Relaxed structures: Pn-3m Cu2O(111) on 6H SiC(0001)A

1 cell of Cu2O(111) on 4 of SiC(0001)A, with [1-10] along [11-20]; the film is strained by +2.5% and +2.5% in the plane and −4.3% along its normal. The learned potential PET-MAD placed the film on the substrate, for up to three pairs of terminations. DFT then relaxed up to 6 Å on each side of the interface, with the rest of the substrate held and the rest of the film rigid, and the same atoms of each slab alone.

The interface (36 C, 36 Cu, 18 O and 36 Si atoms), relaxed in r2SCAN+rVV10:
126
Lattice="6.1485 0 0 3.0743 5.3248 0 0 0 56" pbc="T T F"
Si 7.685 4.437 6.607
C 4.613 0.781 7.532
C 2.977 3.601 7.529
C 6.244 3.606 7.534
C 1.538 0.886 7.656
Si 4.611 2.664 7.882
Si 0.088 0.048 8.226
Si 2.987 0.052 8.226
Si 1.537 2.557 8.229
C 4.617 2.662 9.933
C 7.687 2.667 10.108
C 3.074 5.32 10.105
C 6.157 5.324 10.103
Si 1.541 0.885 10.69
Si 4.615 0.898 10.66
Si 3.088 3.541 10.661
Si 6.14 3.546 10.659
C 1.537 0.887 12.559
C 4.611 0.887 12.559
C 3.074 3.55 12.559
C 6.149 3.55 12.559
Si 3.074 1.775 13.185
Si 6.148 1.775 13.185
Si 4.611 4.437 13.185
Si 7.686 4.437 13.185
C 3.074 1.775 15.07
C 6.148 1.775 15.07
C 4.611 4.437 15.07
C 7.686 4.437 15.07
Si 0 0 15.701
Si 3.074 0 15.701
Si 1.537 2.662 15.701
Si 4.611 2.662 15.701
C 0 0 17.592
C 3.074 0 17.592
C 1.537 2.662 17.592
C 4.611 2.662 17.592
Si 3.074 1.775 18.217
Si 6.148 1.775 18.217
Si 4.611 4.437 18.217
Si 7.686 4.437 18.217
C 3.074 1.775 20.102
C 6.148 1.775 20.102
C 4.611 4.437 20.102
C 7.686 4.437 20.102
Si 1.537 0.887 20.728
Si 4.611 0.887 20.728
Si 3.074 3.55 20.728
Si 6.149 3.55 20.728
C 1.537 0.887 22.613
C 4.611 0.887 22.613
C 3.074 3.55 22.613
C 6.149 3.55 22.613
Si 4.612 2.665 23.248
Si 7.686 2.669 23.242
Si 3.072 5.321 23.239
Si 6.151 5.321 23.24
C 3.077 0 25.137
C 6.146 0 25.137
C 4.611 2.672 25.135
C 7.685 2.676 25.138
Si 1.537 0.9 25.708
Si 4.612 0.891 25.756
Si 3.069 3.555 25.788
Si 6.153 3.555 25.79
C 1.537 0.907 27.599
C 4.613 0.986 27.627
C 3.121 3.549 27.683
C 6.1 3.547 27.683
Si 3.086 1.791 28.108
Si 6.136 1.795 28.106
Si 4.612 4.457 28.181
Cu 7.683 4.487 28.315
O 4.611 4.686 29.882
Cu 3.047 0.405 30.366
Cu 6.174 0.404 30.367
Cu 4.612 2.988 30.667
O 4.611 1.18 30.934
O 7.694 3.188 32.044
Cu 1.545 1.443 32.589
Cu 3.051 4.051 32.636
Cu 6.189 4.051 32.634
Cu 4.617 1.306 32.745
O 4.621 4.968 33.112
O 4.624 1.453 34.55
Cu 3.086 2.338 34.965
Cu 6.163 2.336 34.963
Cu 4.625 5.001 34.965
Cu 7.7 5.001 34.965
O 7.698 3.226 35.474
O 4.624 5.001 36.798
Cu 3.089 0.561 37.306
Cu 6.161 0.563 37.308
Cu 4.625 3.226 37.307
Cu 7.699 3.226 37.307
O 4.624 1.451 37.817
O 7.698 3.226 39.14
Cu 1.551 1.451 39.65
Cu 4.625 1.451 39.65
Cu 3.089 4.111 39.648
Cu 6.161 4.113 39.651
O 4.624 5.001 40.159
O 4.624 1.451 41.483
Cu 3.086 2.338 41.993
Cu 6.163 2.336 41.991
Cu 4.625 5.001 41.992
Cu 7.7 5.001 41.993
O 7.698 3.226 42.502
O 4.624 5.001 43.825
Cu 3.089 0.561 44.333
Cu 6.161 0.563 44.336
Cu 4.625 3.226 44.335
Cu 7.699 3.226 44.335
O 4.624 1.451 44.844
O 7.684 3.206 46.142
Cu 6.155 4.174 46.526
Cu 3.075 4.119 46.578
Cu 4.614 1.206 46.681
Cu 1.531 1.432 46.652
O 4.601 4.991 47.125
O 4.604 0.96 48.529
Cu 4.778 3.821 48.621
Cu 6.171 1.886 48.913
Cu 3.077 1.974 48.873
Cu 7.601 4.465 48.902
O 7.68 2.735 49.443

The strained slab of Pn-3m Cu2O(111) alone (36 Cu and 18 O atoms), relaxed in r2SCAN+rVV10:
54
Lattice="6.1485 0 0 3.0743 5.3248 0 0 0 33.6" pbc="T T F"
O 1.566 0.359 6.977
Cu 3.098 1.154 7.525
Cu 6.186 1.164 7.52
Cu 4.63 3.959 7.543
O 4.64 2.125 7.887
Cu 7.735 4.648 7.917
O 7.71 3.35 9.301
Cu 4.64 1.802 9.733
Cu 1.56 1.6 9.838
Cu 3.095 4.196 9.912
Cu 6.179 4.203 9.902
O 4.636 5.139 10.308
O 4.637 1.557 11.572
Cu 3.099 2.449 12.121
Cu 6.176 2.447 12.118
Cu 4.637 5.112 12.12
Cu 7.712 5.112 12.12
O 7.711 3.337 12.63
O 4.636 5.112 13.953
Cu 3.101 0.672 14.461
Cu 6.173 0.674 14.463
Cu 4.638 3.337 14.463
Cu 7.712 3.337 14.463
O 4.637 1.562 14.972
O 7.711 3.337 16.296
Cu 1.564 1.562 16.805
Cu 4.637 1.562 16.805
Cu 3.101 4.222 16.804
Cu 6.173 4.224 16.806
O 4.637 5.112 17.315
O 4.636 1.562 18.638
Cu 3.099 2.449 19.148
Cu 6.176 2.447 19.146
Cu 4.637 5.112 19.148
Cu 7.712 5.112 19.148
O 7.711 3.337 19.657
O 4.636 5.112 20.981
Cu 3.101 0.672 21.489
Cu 6.173 0.674 21.491
Cu 4.638 3.337 21.491
Cu 7.712 3.337 21.49
O 4.637 1.562 22
O 7.696 3.317 23.297
Cu 3.088 4.23 23.734
Cu 6.168 4.285 23.681
Cu 4.626 1.317 23.836
Cu 1.544 1.543 23.808
O 4.613 5.102 24.28
O 4.616 1.071 25.684
Cu 4.791 3.932 25.776
Cu 3.09 2.085 26.028
Cu 6.183 1.997 26.068
Cu 7.614 4.575 26.057
O 7.693 2.846 26.599

The interface (36 C, 36 Cu, 18 O and 36 Si atoms), relaxed in r2SCAN+rVV10:
126
Lattice="6.1485 0 0 3.0743 5.3248 0 0 0 56" pbc="T T F"
Si 3.073 3.55 6.701
C 1.63 2.719 7.622
C 4.513 2.717 7.62
C 3.071 5.217 7.617
C 3.07 0 7.758
Si 6.145 1.776 7.968
Si 3.071 1.676 8.317
Si 4.694 4.487 8.318
Si 7.597 4.488 8.316
C 6.148 1.775 10.022
C 3.073 1.785 10.196
C 4.599 4.431 10.195
C 7.693 4.433 10.194
Si 1.524 0.893 10.758
Si 4.623 0.894 10.758
Si 3.072 3.55 10.79
Si 6.147 3.536 10.758
C 1.537 0.887 12.654
C 4.611 0.887 12.654
C 3.074 3.55 12.654
C 6.149 3.55 12.654
Si 0 0 13.285
Si 3.074 0 13.285
Si 1.537 2.662 13.285
Si 4.611 2.662 13.285
C 0 0 15.176
C 3.074 0 15.176
C 1.537 2.662 15.176
C 4.611 2.662 15.176
Si 1.537 0.887 15.8
Si 4.611 0.887 15.8
Si 3.074 3.55 15.8
Si 6.149 3.55 15.8
C 1.537 0.887 17.686
C 4.611 0.887 17.686
C 3.074 3.55 17.686
C 6.149 3.55 17.686
Si 3.074 1.775 18.312
Si 6.148 1.775 18.312
Si 4.611 4.437 18.312
Si 7.686 4.437 18.312
C 3.074 1.775 20.197
C 6.148 1.775 20.197
C 4.611 4.437 20.197
C 7.686 4.437 20.197
Si 0 0 20.828
Si 3.074 0 20.828
Si 1.537 2.662 20.828
Si 4.611 2.662 20.828
C 0 0 22.719
C 3.074 0 22.719
C 1.537 2.662 22.719
C 4.611 2.662 22.719
Si 3.079 1.772 23.338
Si 6.149 1.779 23.344
Si 4.608 4.439 23.349
Si 7.682 4.435 23.343
C 3.095 1.764 25.208
C 6.151 1.788 25.234
C 7.673 4.426 25.231
C 4.59 4.45 25.249
Si 1.538 0.909 25.864
Si 4.644 0.865 25.871
Si 3.055 3.541 25.863
Si 6.121 3.563 25.857
C 4.605 0.881 27.725
C 1.647 1.049 27.728
C 2.988 3.38 27.719
C 6.063 3.591 27.777
Si 3.083 0.052 28.348
Si 4.556 2.619 28.345
Si 7.579 2.73 28.396
Cu 4.621 0.849 30.087
O 7.525 2.772 30.066
Cu 2.231 0.851 30.456
Cu 3.503 2.972 30.453
Cu 5.958 3.709 30.588
O 4.34 4.607 31.013
O 5.047 0.661 32.073
Cu 3.507 1.546 32.642
Cu 6.54 1.549 32.696
Cu 8.095 4.248 32.696
Cu 4.728 4.386 32.77
O 1.954 2.446 33.166
O 5.072 4.194 34.551
Cu 1.99 2.424 35.004
Cu 5.065 2.424 35.004
Cu 3.526 5.086 35.005
Cu 6.603 5.085 35.002
O 5.064 0.649 35.513
O 1.989 2.424 36.837
Cu 1.991 0.649 37.347
Cu 5.064 0.649 37.346
Cu 3.528 3.31 37.345
Cu 6.6 3.311 37.347
O 5.064 4.199 37.856
O 5.064 0.649 39.179
Cu 3.526 1.536 39.69
Cu 6.603 1.535 39.687
Cu 5.064 4.199 39.689
Cu 8.139 4.199 39.689
O 1.99 2.424 40.199
O 5.064 4.199 41.522
Cu 1.99 2.424 42.031
Cu 5.065 2.424 42.032
Cu 3.526 5.086 42.032
Cu 6.603 5.085 42.03
O 5.064 0.649 42.541
O 1.989 2.424 43.864
Cu 1.991 0.649 44.374
Cu 5.064 0.649 44.374
Cu 3.528 3.31 44.372
Cu 6.6 3.311 44.375
O 5.064 4.199 44.883
O 5.049 0.63 46.181
Cu 6.589 1.542 46.617
Cu 3.521 1.597 46.565
Cu 5.053 3.954 46.72
Cu 8.12 4.18 46.691
O 1.966 2.414 47.164
O 5.043 3.708 48.568
Cu 2.144 1.244 48.66
Cu 4.966 1.888 48.941
Cu 3.517 4.722 48.912
Cu 6.61 4.634 48.952
O 5.045 0.159 49.482

The interface (36 C, 36 Cu, 18 O and 36 Si atoms), relaxed in r2SCAN+rVV10:
126
Lattice="6.1485 0 0 3.0743 5.3248 0 0 0 56" pbc="T T F"
Si 3.073 5.322 6.702
C 6.147 1.665 7.623
C 4.514 4.489 7.626
C 7.779 4.492 7.627
C 3.071 1.772 7.764
Si 6.147 3.549 7.972
Si 1.619 0.934 8.321
Si 4.524 0.938 8.32
Si 3.071 3.45 8.321
C 6.148 3.549 10.026
C 1.526 0.88 10.198
C 4.622 0.88 10.198
C 3.074 3.559 10.2
Si 4.624 2.668 10.767
Si 7.674 2.667 10.767
Si 3.074 5.323 10.801
Si 6.149 5.311 10.767
C 0 0 12.669
C 3.074 0 12.669
C 1.537 2.662 12.669
C 4.611 2.662 12.669
Si 1.537 0.887 13.293
Si 4.611 0.887 13.293
Si 3.074 3.55 13.293
Si 6.149 3.55 13.293
C 1.537 0.887 15.179
C 4.611 0.887 15.179
C 3.074 3.55 15.179
C 6.149 3.55 15.179
Si 3.074 1.775 15.805
Si 6.148 1.775 15.805
Si 4.611 4.437 15.805
Si 7.686 4.437 15.805
C 3.074 1.775 17.69
C 6.148 1.775 17.69
C 4.611 4.437 17.69
C 7.686 4.437 17.69
Si 0 0 18.321
Si 3.074 0 18.321
Si 1.537 2.662 18.321
Si 4.611 2.662 18.321
C 0 0 20.212
C 3.074 0 20.212
C 1.537 2.662 20.212
C 4.611 2.662 20.212
Si 3.074 1.775 20.836
Si 6.148 1.775 20.836
Si 4.611 4.437 20.836
Si 7.686 4.437 20.836
C 3.074 1.775 22.722
C 6.148 1.775 22.722
C 4.611 4.437 22.722
C 7.686 4.437 22.722
Si 3.059 3.54 23.317
Si 1.546 0.884 23.356
Si 4.621 0.894 23.365
Si 6.148 3.559 23.357
C 1.562 0.861 25.247
C 3.005 3.51 25.164
C 4.662 0.916 25.29
C 6.135 3.587 25.25
Si 7.62 2.626 25.84
Si 4.561 2.724 25.837
Si 3.105 5.253 25.835
Si 3.149 0.046 25.962
C 4.325 3.285 27.614
C 3.464 4.779 27.605
C 3.204 0.082 27.837
C 7.416 2.512 27.803
Si 1.55 0.707 28.33
Si 5.999 3.665 28.315
Si 2.739 3.382 28.473
Cu 3.146 0.027 30.063
O 2.776 3.433 30.12
Cu 0.695 0.112 30.456
Cu 4.93 3.302 30.451
Cu 7.347 2.601 30.693
O 5.749 1.625 30.949
O 3.38 0.282 32.08
Cu 6.091 1.835 32.735
Cu 3.349 2.018 32.702
Cu 4.923 4.717 32.656
Cu 7.94 4.711 32.7
O 3.361 3.823 33.156
O 6.456 2.072 34.516
Cu 1.839 1.183 34.989
Cu 4.911 1.181 34.992
Cu 3.375 3.843 34.991
Cu 6.45 3.843 34.991
O 3.374 0.293 35.501
O 3.374 3.843 36.824
Cu 0.301 0.293 37.334
Cu 3.375 0.293 37.333
Cu 1.837 2.956 37.334
Cu 4.913 2.958 37.332
O 6.449 2.068 37.843
O 3.374 0.293 39.166
Cu 3.376 2.068 39.676
Cu 6.449 2.068 39.676
Cu 4.911 4.731 39.677
Cu 7.987 4.732 39.674
O 3.374 3.843 40.186
O 6.448 2.068 41.509
Cu 1.839 1.183 42.017
Cu 4.911 1.181 42.019
Cu 3.375 3.843 42.018
Cu 6.45 3.843 42.019
O 3.374 0.293 42.528
O 3.374 3.843 43.852
Cu 0.301 0.293 44.361
Cu 3.375 0.293 44.361
Cu 1.837 2.956 44.362
Cu 4.913 2.958 44.359
O 6.449 2.068 44.871
O 3.359 0.313 46.168
Cu 4.905 4.67 46.552
Cu 7.974 4.725 46.605
Cu 3.356 2.087 46.678
Cu 6.438 2.313 46.707
O 3.351 3.853 47.151
O 6.428 2.559 48.555
Cu 3.529 5.023 48.647
Cu 4.902 1.545 48.899
Cu 1.847 1.633 48.939
Cu 6.351 4.379 48.928
O 3.356 0.784 49.469
